Relaxed structures: P63/mmc YSF(0001) on Fd-3m Si(110)

6 cells of YSF(0001) on 4 of Si(110), with [1-210] along [1-10]; the film is strained by +3.8% and −4.6% in the plane and +0.2% along its normal. The learned potential PET-MAD placed the film on the substrate, for up to three pairs of terminations. DFT then relaxed up to 6 Å on each side of the interface, with the rest of the substrate held and the rest of the film rigid, and the same atoms of each slab alone.

The interface (36 F, 8 H, 36 S, 96 Si and 36 Y atoms), relaxed in r2SCAN+rVV10:
212
Lattice="3.8403 0 0 0 21.724 0 0 0 64" pbc="T T F"
H 0.008 2.223 7.216
H 1.932 4.58 7.216
H 0.008 7.654 7.216
H 1.932 10.011 7.216
H 0.008 13.085 7.216
H 1.932 15.442 7.216
H 0.008 18.516 7.216
H 1.932 20.873 7.216
Si 1.927 0.02 8.431
Si 0.008 1.355 8.432
Si 1.927 5.451 8.431
Si 0.008 6.786 8.432
Si 1.927 10.882 8.431
Si 0.008 12.217 8.432
Si 1.927 16.313 8.431
Si 0.008 17.648 8.432
Si 0.006 2.723 10.332
Si 1.927 4.077 10.331
Si 0.006 8.154 10.332
Si 1.927 9.508 10.331
Si 0.006 13.585 10.332
Si 1.927 14.939 10.331
Si 0.006 19.016 10.332
Si 1.927 20.37 10.331
Si 1.922 0.004 12.246
Si 0.004 1.359 12.244
Si 1.922 5.435 12.246
Si 0.004 6.79 12.244
Si 1.922 10.866 12.246
Si 0.004 12.221 12.244
Si 1.922 16.297 12.246
Si 0.004 17.652 12.244
Si 0 2.715 14.159
Si 1.92 4.073 14.159
Si 0 8.146 14.159
Si 1.92 9.504 14.159
Si 0 13.578 14.159
Si 1.92 14.935 14.159
Si 0 19.009 14.159
Si 1.92 20.366 14.159
Si 1.92 0 16.079
Si 0 1.358 16.079
Si 1.92 5.431 16.079
Si 0 6.789 16.079
Si 1.92 10.862 16.079
Si 0 12.22 16.079
Si 1.92 16.293 16.079
Si 0 17.651 16.079
Si 0 2.715 17.999
Si 1.92 4.073 17.999
Si 0 8.146 17.999
Si 1.92 9.504 17.999
Si 0 13.578 17.999
Si 1.92 14.935 17.999
Si 0 19.009 17.999
Si 1.92 20.366 17.999
Si 1.92 0 19.919
Si 0 1.358 19.919
Si 1.92 5.431 19.919
Si 0 6.789 19.919
Si 1.92 10.862 19.919
Si 0 12.22 19.919
Si 1.92 16.293 19.919
Si 0 17.651 19.919
Si 0 2.715 21.84
Si 1.92 4.073 21.84
Si 0 8.146 21.84
Si 1.92 9.504 21.84
Si 0 13.578 21.84
Si 1.92 14.935 21.84
Si 0 19.009 21.84
Si 1.92 20.366 21.84
Si 1.92 0 23.76
Si 0 1.358 23.76
Si 1.92 5.431 23.76
Si 0 6.789 23.76
Si 1.92 10.862 23.76
Si 0 12.22 23.76
Si 1.92 16.293 23.76
Si 0 17.651 23.76
Si 3.835 2.669 25.697
Si 1.916 4.031 25.675
Si 3.84 8.162 25.678
Si 1.92 9.523 25.7
Si 3.838 13.605 25.662
Si 1.917 14.963 25.681
Si 3.837 19.02 25.692
Si 1.916 20.382 25.706
Si 3.837 6.631 27.506
Si 1.917 5.311 27.641
Si 1.921 10.943 27.577
Si 0.001 12.287 27.605
Si 1.915 16.307 27.606
Si 3.834 17.667 27.626
Si 3.83 1.335 27.656
Si 1.908 21.673 27.69
Si 3.837 8.387 28.948
Si 3.833 2.987 29.344
Si 1.918 9.593 29.535
Si 0.004 13.685 29.48
Si 1.924 15.028 29.549
Si 3.812 19.076 29.525
Si 1.896 20.446 29.745
Si 1.913 4.317 29.781
F 3.833 1.923 30.805
F 0.001 12.7 30.781
F 3.786 17.962 30.884
F 0.003 7.864 31.761
Y 1.913 0.788 31.905
F 0.03 15.379 32.059
Y 1.955 16.307 32.123
F 3.834 21.608 32.129
Y 1.923 8.67 32.332
S 0.004 2.759 33.947
S 0.005 10.074 33.939
S 1.937 13.961 34.08
S 0.02 17.486 34.073
S 1.923 6.684 34.166
S 1.921 21.085 34.271
Y 1.923 4.121 35.335
Y 1.928 11.559 35.39
Y 0.016 15.076 35.591
Y 1.935 18.735 35.587
Y 0.002 0.6 35.676
Y 0.003 7.746 35.763
S 0.009 12.642 36.943
S 1.923 1.951 37.031
S 0.003 5.329 36.95
S 1.924 9.218 36.996
S 1.935 16.362 37.026
S 0.012 19.919 37.055
F 0.007 0.631 39.744
Y 1.927 1.818 39.739
F 0.007 3.003 39.735
F 1.927 4.251 39.744
Y 0.007 5.439 39.739
F 1.927 6.624 39.735
F 0.007 7.872 39.744
Y 1.927 9.059 39.739
F 0.007 10.244 39.735
F 1.927 11.493 39.744
Y 0.007 12.68 39.739
F 1.927 13.865 39.735
F 0.007 15.113 39.744
Y 1.927 16.301 39.739
F 0.007 17.486 39.735
F 1.927 18.734 39.744
Y 0.007 19.921 39.739
F 1.927 21.106 39.735
S 1.926 1.843 42.476
S 0.006 5.464 42.476
S 1.926 9.085 42.476
S 0.006 12.705 42.476
S 1.926 16.326 42.476
S 0.006 19.947 42.476
Y 0.006 0.59 43.926
Y 1.926 4.21 43.926
Y 0.006 7.831 43.926
Y 1.926 11.452 43.926
Y 0.006 15.072 43.926
Y 1.926 18.693 43.926
S 0.006 2.956 45.376
S 1.926 6.577 45.376
S 0.006 10.198 45.376
S 1.926 13.818 45.376
S 0.006 17.439 45.376
S 1.926 21.06 45.376
F 0.007 0.55 48.109
F 1.927 1.799 48.116
Y 0.007 2.984 48.112
F 1.927 4.171 48.109
F 0.007 5.419 48.116
Y 1.927 6.605 48.112
F 0.007 7.792 48.109
F 1.927 9.04 48.116
Y 0.007 10.225 48.112
F 1.927 11.412 48.109
F 0.007 12.661 48.116
Y 1.927 13.846 48.112
F 0.007 15.033 48.109
F 1.927 16.281 48.116
Y 0.007 17.467 48.112
F 1.927 18.654 48.109
F 0.007 19.902 48.116
Y 1.927 21.087 48.112
S 0.007 2.958 50.849
S 1.927 6.578 50.849
S 0.007 10.199 50.849
S 1.927 13.82 50.849
S 0.007 17.44 50.849
S 1.927 21.061 50.849
Y 0.006 0.665 52.332
Y 1.927 4.142 52.27
Y 0.006 7.906 52.332
Y 1.927 11.383 52.27
Y 0.006 15.147 52.332
Y 1.927 18.625 52.27
S 1.928 1.877 53.725
S 1.928 9.119 53.725
S 1.928 16.36 53.725
S 0.006 5.455 53.783
S 0.006 12.696 53.783
S 0.006 19.938 53.783
Y 0.021 5.096 56.282
Y 0.021 12.337 56.282
Y 0.021 19.578 56.282
F 1.946 3.89 56.587
F 1.946 11.131 56.587
F 1.946 18.372 56.587
F 1.947 6.286 56.726
F 1.947 13.527 56.726
F 1.947 20.768 56.726

The strained slab of P63/mmc YSF(0001) alone (36 F, 36 S and 36 Y atoms), relaxed in r2SCAN+rVV10:
108
Lattice="3.8403 0 0 0 21.724 0 0 0 40.32" pbc="T T F"
F 1.865 3.273 7.365
F 1.865 10.5 7.351
F 1.866 17.748 7.36
F 3.784 0.852 7.694
F 3.784 8.084 7.697
F 3.785 15.33 7.695
Y 1.864 1.594 8.384
Y 1.864 8.829 8.383
Y 1.865 16.072 8.384
S 3.784 2.784 10.235
S 3.784 10.025 10.232
S 3.784 17.266 10.234
S 1.864 6.642 10.337
S 1.864 13.884 10.337
S 1.863 21.127 10.335
Y 1.864 4.201 11.636
Y 1.864 11.442 11.634
Y 1.864 18.684 11.634
Y 3.784 0.506 11.89
Y 3.784 7.748 11.889
Y 3.784 14.99 11.89
S 1.863 1.889 13.226
S 3.784 5.327 13.185
S 1.864 9.131 13.226
S 3.784 12.568 13.185
S 1.864 16.372 13.226
S 3.784 19.81 13.185
F 3.786 0.572 15.95
Y 1.865 1.759 15.945
F 3.786 2.944 15.941
F 1.866 4.192 15.95
Y 3.786 5.38 15.945
F 1.866 6.565 15.941
F 3.786 7.813 15.95
Y 1.865 9 15.945
F 3.786 10.185 15.941
F 1.866 11.434 15.95
Y 3.786 12.621 15.945
F 1.866 13.806 15.941
F 3.786 15.054 15.95
Y 1.865 16.241 15.945
F 3.786 17.427 15.941
F 1.866 18.675 15.95
Y 3.786 19.862 15.945
F 1.866 21.047 15.941
S 1.864 1.784 18.681
S 3.785 5.405 18.681
S 1.864 9.025 18.681
S 3.785 12.646 18.681
S 1.864 16.267 18.681
S 3.785 19.887 18.681
Y 3.784 0.531 20.132
Y 1.864 4.151 20.132
Y 3.784 7.772 20.132
Y 1.864 11.393 20.132
Y 3.784 15.013 20.132
Y 1.864 18.634 20.132
S 3.785 2.897 21.581
S 1.865 6.518 21.581
S 3.785 10.139 21.581
S 1.865 13.759 21.581
S 3.785 17.38 21.581
S 1.865 21.001 21.581
F 3.786 0.491 24.315
F 1.866 1.74 24.322
Y 3.785 2.925 24.318
F 1.865 4.112 24.315
F 3.786 5.36 24.322
Y 1.865 6.545 24.318
F 3.786 7.732 24.315
F 1.866 8.981 24.322
Y 3.785 10.166 24.318
F 1.865 11.353 24.315
F 3.786 12.601 24.322
Y 1.865 13.787 24.318
F 3.786 14.974 24.315
F 1.866 16.222 24.322
Y 3.785 17.407 24.318
F 1.865 18.595 24.315
F 3.786 19.843 24.322
Y 1.865 21.028 24.318
S 3.785 2.898 27.055
S 1.865 6.519 27.055
S 3.785 10.14 27.055
S 1.865 13.76 27.055
S 3.785 17.381 27.055
S 1.865 21.002 27.055
Y 3.785 0.606 28.537
Y 1.865 4.083 28.476
Y 3.785 7.847 28.537
Y 1.865 11.324 28.476
Y 3.785 15.088 28.537
Y 1.865 18.566 28.476
S 1.866 1.818 29.931
S 1.866 9.06 29.931
S 1.866 16.301 29.931
S 3.785 5.396 29.989
S 3.785 12.637 29.989
S 3.785 19.879 29.989
Y 3.8 5.037 32.488
Y 3.8 12.278 32.488
Y 3.8 19.519 32.488
F 1.885 3.831 32.793
F 1.885 11.072 32.793
F 1.885 18.313 32.793
F 1.885 6.227 32.932
F 1.885 13.468 32.932
F 1.885 20.709 32.932
